Relaxed structures from a DFT study of the gas-phase reaction MoOF4 + SiH(OSiH3)3 → MoO(Si(OSiH3)3)F3 + HF; second reactant: a molecular model of a hydride, surface modeled: silica

They can include metastable forms and fragments. Learned potentials proposed many of the starting structures.

A free molecule (3 F, 9 H, 1 Mo, 4 O and 4 Si atoms, singlet), relaxed in ωB97X-D3(BJ):
21
pbc="F F F"
Mo 0.511 2.055 0.488
F -1.282 2.392 0.165
F 0.396 2.642 2.248
F 1.814 0.807 0.996
O 1.256 2.785 -0.788
Si -3.084 0.442 -1.41
H -3.184 1.767 -2.064
H -3.861 -0.558 -2.18
H -3.587 0.507 -0.018
O -1.505 -0.05 -1.42
Si -0.255 -0.189 -0.423
O 0.953 -0.942 -1.167
Si 2.592 -0.956 -1.366
H 3.237 -1.574 -0.185
H 2.872 -1.767 -2.575
H 3.083 0.428 -1.563
O -0.695 -0.9 0.963
Si 0.035 -1.575 2.288
H -0.902 -2.575 2.848
H 0.302 -0.51 3.283
H 1.302 -2.229 1.88

The reactants' complex (4 F, 10 H, 1 Mo, 4 O and 4 Si atoms, singlet), relaxed in ωB97X-D3(BJ):
23
pbc="F F F"
Mo 0.717 -1.556 2.448
F -0.178 -0.366 3.543
F 1.3 -2.283 0.84
F 2.056 -0.298 2.278
F -0.895 -2.407 2.166
O 1.401 -2.568 3.535
Si 2.202 -0.444 -1.666
H 2.565 0.351 -2.863
H 2.634 0.267 -0.438
H 2.834 -1.781 -1.74
O 0.559 -0.599 -1.661
Si -0.701 -0.709 -0.66
H -1.161 -2.085 -0.484
O -0.267 -0.085 0.832
Si -0.482 1.543 1.216
H -1.861 1.744 1.71
H -0.265 2.317 -0.031
H 0.525 1.917 2.224
O -1.909 0.228 -1.195
Si -2.199 1.436 -2.279
H -0.923 1.913 -2.867
H -2.868 2.548 -1.562
H -3.086 0.917 -3.348
